Relaxed structures: Fm-3m TiC(100) on R-3m CaCN2(11-20)

10 cells of TiC(100) on 3 of CaCN2(11-20), with [011] along [1-100]; the film is strained by +3.8% and −3.0% in the plane and −0.1% along its normal. The learned potential PET-MAD placed the film on the substrate, for up to three pairs of terminations. DFT then relaxed up to 6 Å on each side of the interface, with the rest of the substrate held and the rest of the film rigid, and the same atoms of each slab alone.

The interface (90 C, 30 Ca, 60 N and 60 Ti atoms), relaxed in r2SCAN+rVV10:
240
Lattice="-2.4998 5.8386 0 -13.6369 -5.8386 0 0 0 43.2" pbc="T T F"
C -13.43 0.005 6.733
C -8.051 0.005 6.733
C -2.672 0.005 6.733
N -12.392 0.66 6.739
N -7.013 0.66 6.739
N -1.634 0.66 6.739
N -14.466 -0.651 6.76
N -9.087 -0.651 6.76
N -3.708 -0.651 6.76
Ca -14.875 -2.913 6.88
Ca -9.496 -2.913 6.88
Ca -6.617 2.926 6.88
Ca -16.126 0.003 8.444
Ca -10.747 0.003 8.444
Ca -5.368 0.003 8.444
N -13.308 -3.416 8.574
C -12.192 -2.915 8.575
C -6.813 -2.915 8.575
N -11.076 -2.415 8.562
N -5.697 -2.415 8.562
N -10.429 2.423 8.574
N -5.05 2.423 8.574
C -3.934 2.923 8.575
N -2.818 3.424 8.562
Ca -14.883 -2.918 10.417
Ca -9.504 -2.918 10.417
N -14.577 -0.477 10.371
N -9.198 -0.477 10.371
N -3.819 -0.477 10.371
C -13.446 0.001 10.362
C -8.067 0.002 10.362
C -2.688 0.002 10.362
N -12.315 0.48 10.36
N -6.936 0.48 10.36
N -1.557 0.48 10.36
Ca -6.625 2.921 10.417
N -13.328 -3.403 12.226
N -7.949 -3.404 12.226
C -12.197 -2.919 12.226
C -6.818 -2.919 12.226
N -11.066 -2.435 12.226
N -5.688 -2.435 12.226
Ca -10.758 0 12.226
Ca -5.379 0 12.226
Ca 0 0 12.226
N -5.07 2.435 12.226
C -3.939 2.919 12.226
N -2.808 3.403 12.226
Ca -9.508 -2.919 14.06
N -14.578 -0.484 14.06
N -9.199 -0.484 14.06
N -3.82 -0.484 14.06
C -13.447 0 14.06
C -8.068 0 14.06
C -2.689 0 14.06
N -12.316 0.484 14.06
N -6.938 0.484 14.06
N -1.559 0.484 14.06
Ca -6.629 2.919 14.06
Ca -1.25 2.919 14.06
N -13.328 -3.403 15.893
N -7.949 -3.404 15.893
C -12.197 -2.919 15.893
C -6.818 -2.919 15.893
N -11.066 -2.435 15.893
N -5.688 -2.435 15.893
Ca -10.758 0 15.893
Ca -5.379 0 15.893
Ca 0 0 15.893
N -5.07 2.435 15.893
C -3.939 2.919 15.893
N -2.808 3.403 15.893
Ca -9.508 -2.919 17.727
N -14.578 -0.484 17.727
N -9.199 -0.484 17.727
N -3.82 -0.484 17.727
C -13.447 0 17.727
C -8.068 0 17.727
C -2.689 0 17.727
N -12.316 0.484 17.727
N -6.938 0.484 17.727
N -1.559 0.484 17.727
Ca -6.629 2.919 17.727
Ca -1.25 2.919 17.727
Ca -13.573 -5.722 19.503
Ca -5.438 -0.12 19.504
N -5.002 2.3 19.484
C -3.942 2.917 19.482
N -2.88 3.534 19.487
N -13.354 -3.245 19.615
C -12.199 -2.825 19.628
N -11.04 -2.412 19.635
Ca -10.755 0.003 19.586
N -10.479 2.42 19.633
C -9.318 2.827 19.628
N -8.16 3.24 19.617
N -3.694 -0.673 20.965
C -2.67 -0.008 20.967
N -1.647 0.657 21.01
N -9.036 -0.502 21.442
N -12.465 0.522 21.442
Ca -6.411 2.797 21.372
Ca -1.479 3.026 21.375
C -7.883 -0.069 21.517
C -13.611 0.074 21.51
Ca -9.508 -2.907 21.569
N -14.759 -0.366 21.556
N -6.731 0.357 21.569
Ca -4.722 -0.249 23.048
C -12.583 -2.749 23.148
N -11.461 -2.259 23.13
Ca -10.748 0.02 23.053
Ca -0.558 0.264 23.061
N -3.513 1.848 23.141
N -10.056 2.305 23.128
C -8.932 2.792 23.149
N -13.712 -3.244 23.216
C -3.983 2.985 23.188
N -7.801 3.281 23.218
N -4.454 4.124 23.226
C -4.097 -0.528 25.528
C -1.299 0.598 25.526
C -12.203 -4.106 25.646
Ti -14.206 -3.174 25.576
C -9.515 -2.889 25.626
Ti -11.467 -2.04 25.63
C -6.828 -1.673 25.645
C -13.481 -1.123 25.616
C -10.765 0.03 25.555
C -8.05 1.185 25.617
Ti -3.334 1.506 25.582
Ti -10.064 2.102 25.629
C -5.349 2.35 25.603
Ti -7.327 3.235 25.578
C -2.546 3.554 25.597
Ti -4.566 4.408 25.572
Ti -8.761 -0.836 25.756
Ti -15.438 -0.285 25.798
Ti -6.092 0.348 25.788
Ti -12.769 0.897 25.754
C -3.314 1.492 27.728
C -4.582 4.413 27.732
Ti -12.254 -4.039 27.804
C -14.225 -3.19 27.751
Ti -9.515 -2.888 27.808
C -11.503 -2.016 27.769
Ti -6.778 -1.735 27.803
Ti -13.47 -1.173 27.806
C -8.788 -0.837 27.789
Ti -4.048 -0.557 27.767
C -15.482 -0.271 27.795
Ti -10.766 0.031 27.808
C -6.05 0.335 27.792
Ti -1.347 0.622 27.768
C -12.743 0.9 27.789
Ti -8.06 1.235 27.805
C -10.028 2.079 27.769
Ti -5.314 2.395 27.769
C -7.307 3.255 27.751
Ti -2.582 3.51 27.771
C -12.243 -4.06 29.935
Ti -14.236 -3.186 29.936
C -9.516 -2.888 29.936
Ti -11.501 -2.014 29.946
C -6.789 -1.715 29.935
C -13.494 -1.141 29.933
Ti -8.773 -0.84 29.945
C -4.06 -0.548 29.917
Ti -15.484 -0.266 29.941
C -10.766 0.032 29.932
Ti -6.047 0.331 29.939
C -1.336 0.613 29.917
Ti -12.758 0.904 29.945
C -8.038 1.205 29.932
Ti -3.325 1.491 29.927
Ti -10.03 2.078 29.945
C -5.309 2.372 29.922
Ti -7.296 3.25 29.937
C -2.586 3.531 29.922
Ti -4.571 4.413 29.926
Ti -12.244 -4.054 32.09
C -14.231 -3.18 32.098
Ti -9.517 -2.887 32.09
C -11.504 -2.012 32.098
Ti -6.79 -1.719 32.09
Ti -13.494 -1.135 32.09
C -8.776 -0.845 32.098
Ti -4.062 -0.551 32.09
C -15.481 -0.261 32.098
Ti -10.767 0.032 32.09
C -6.049 0.323 32.098
Ti -1.335 0.616 32.09
C -12.754 0.907 32.098
Ti -8.039 1.2 32.09
C -3.321 1.491 32.098
C -10.026 2.075 32.098
Ti -5.312 2.368 32.09
C -7.299 3.243 32.098
Ti -2.585 3.536 32.09
C -4.571 4.41 32.098
C -12.244 -4.056 34.246
Ti -14.233 -3.179 34.23
C -9.517 -2.888 34.246
Ti -11.505 -2.011 34.23
C -6.789 -1.72 34.246
C -13.494 -1.136 34.246
Ti -8.778 -0.844 34.23
C -4.062 -0.552 34.246
Ti -15.483 -0.26 34.23
C -10.767 0.031 34.246
Ti -6.051 0.324 34.23
C -1.335 0.615 34.246
Ti -12.755 0.908 34.23
C -8.039 1.199 34.246
Ti -3.323 1.492 34.23
Ti -10.028 2.076 34.23
C -5.312 2.367 34.246
Ti -7.301 3.243 34.23
C -2.585 3.534 34.246
Ti -4.573 4.411 34.23
Ti -12.244 -4.056 36.313
Ti -9.517 -2.888 36.313
Ti -6.79 -1.721 36.313
Ti -13.494 -1.137 36.313
Ti -4.062 -0.553 36.313
Ti -10.767 0.031 36.313
Ti -1.335 0.615 36.313
Ti -8.039 1.199 36.313
Ti -5.312 2.366 36.313
Ti -2.585 3.534 36.313
C -14.232 -3.179 36.413
C -11.505 -2.011 36.413
C -8.778 -0.843 36.413
C -15.482 -0.259 36.413
C -6.05 0.325 36.413
C -12.755 0.908 36.413
C -3.323 1.492 36.413
C -10.027 2.076 36.413
C -7.3 3.244 36.413
C -4.573 4.412 36.413

The strained slab of Fm-3m TiC(100) alone (60 C and 60 Ti atoms), relaxed in r2SCAN+rVV10:
120
Lattice="-2.4998 5.8386 0 -13.6369 -5.8386 0 0 0 24" pbc="T T F"
C -12.244 -4.054 6.584
C -9.516 -2.886 6.584
C -6.789 -1.719 6.583
C -13.493 -1.135 6.584
C -4.062 -0.551 6.583
C -10.766 0.033 6.584
C -1.334 0.617 6.583
C -8.039 1.201 6.584
C -5.311 2.368 6.584
C -2.584 3.536 6.583
Ti -14.232 -3.179 6.685
Ti -11.505 -2.012 6.684
Ti -8.777 -0.844 6.685
Ti -15.482 -0.26 6.685
Ti -6.05 0.324 6.685
Ti -12.755 0.908 6.685
Ti -3.322 1.492 6.685
Ti -10.027 2.075 6.685
Ti -7.3 3.243 6.685
Ti -4.572 4.411 6.685
Ti -12.244 -4.055 8.783
C -14.232 -3.179 8.753
Ti -9.516 -2.887 8.783
C -11.504 -2.011 8.753
Ti -6.789 -1.72 8.783
Ti -13.493 -1.136 8.783
C -8.777 -0.844 8.753
Ti -4.061 -0.552 8.783
C -15.482 -0.26 8.753
Ti -10.766 0.032 8.783
C -6.05 0.324 8.753
Ti -1.334 0.616 8.783
C -12.754 0.908 8.753
Ti -8.039 1.2 8.783
C -3.322 1.492 8.753
C -10.027 2.076 8.753
Ti -5.311 2.368 8.783
C -7.3 3.243 8.753
Ti -2.584 3.535 8.783
C -4.572 4.411 8.753
C -12.243 -4.055 10.911
Ti -14.232 -3.179 10.926
C -9.516 -2.887 10.911
Ti -11.504 -2.011 10.926
C -6.788 -1.72 10.911
C -13.493 -1.136 10.911
Ti -8.777 -0.844 10.926
C -4.061 -0.552 10.911
Ti -15.482 -0.26 10.926
C -10.766 0.032 10.911
Ti -6.05 0.324 10.926
C -1.334 0.616 10.911
Ti -12.754 0.908 10.926
C -8.038 1.2 10.911
Ti -3.322 1.492 10.926
Ti -10.027 2.075 10.926
C -5.311 2.367 10.911
Ti -7.3 3.243 10.927
C -2.584 3.535 10.911
Ti -4.572 4.411 10.927
Ti -12.244 -4.055 13.075
C -14.23 -3.18 13.083
Ti -9.516 -2.887 13.075
C -11.503 -2.012 13.083
Ti -6.789 -1.719 13.075
Ti -13.494 -1.135 13.075
C -8.776 -0.845 13.083
Ti -4.062 -0.552 13.075
C -15.48 -0.261 13.083
Ti -10.766 0.032 13.075
C -6.048 0.323 13.083
Ti -1.334 0.616 13.075
C -12.753 0.907 13.083
Ti -8.039 1.2 13.075
C -3.321 1.491 13.083
C -10.026 2.075 13.083
Ti -5.311 2.368 13.075
C -7.298 3.242 13.083
Ti -2.584 3.536 13.075
C -4.571 4.41 13.083
C -12.244 -4.056 15.231
Ti -14.232 -3.179 15.214
C -9.516 -2.888 15.231
Ti -11.505 -2.012 15.214
C -6.789 -1.72 15.231
C -13.493 -1.136 15.231
Ti -8.778 -0.844 15.214
C -4.061 -0.553 15.231
Ti -15.482 -0.26 15.214
C -10.766 0.031 15.231
Ti -6.05 0.324 15.214
C -1.334 0.615 15.231
Ti -12.755 0.908 15.214
C -8.039 1.199 15.231
Ti -3.323 1.492 15.214
Ti -10.027 2.075 15.214
C -5.311 2.367 15.231
Ti -7.3 3.243 15.214
C -2.584 3.534 15.231
Ti -4.573 4.411 15.214
Ti -12.244 -4.056 17.298
Ti -9.516 -2.888 17.298
Ti -6.789 -1.721 17.298
Ti -13.494 -1.137 17.298
Ti -4.062 -0.553 17.298
Ti -10.766 0.031 17.298
Ti -1.334 0.615 17.298
Ti -8.039 1.199 17.298
Ti -5.311 2.366 17.298
Ti -2.584 3.534 17.298
C -14.232 -3.179 17.398
C -11.505 -2.011 17.398
C -8.777 -0.843 17.398
C -15.482 -0.259 17.398
C -6.05 0.325 17.398
C -12.754 0.908 17.398
C -3.322 1.492 17.398
C -10.027 2.076 17.398
C -7.3 3.244 17.398
C -4.572 4.412 17.398
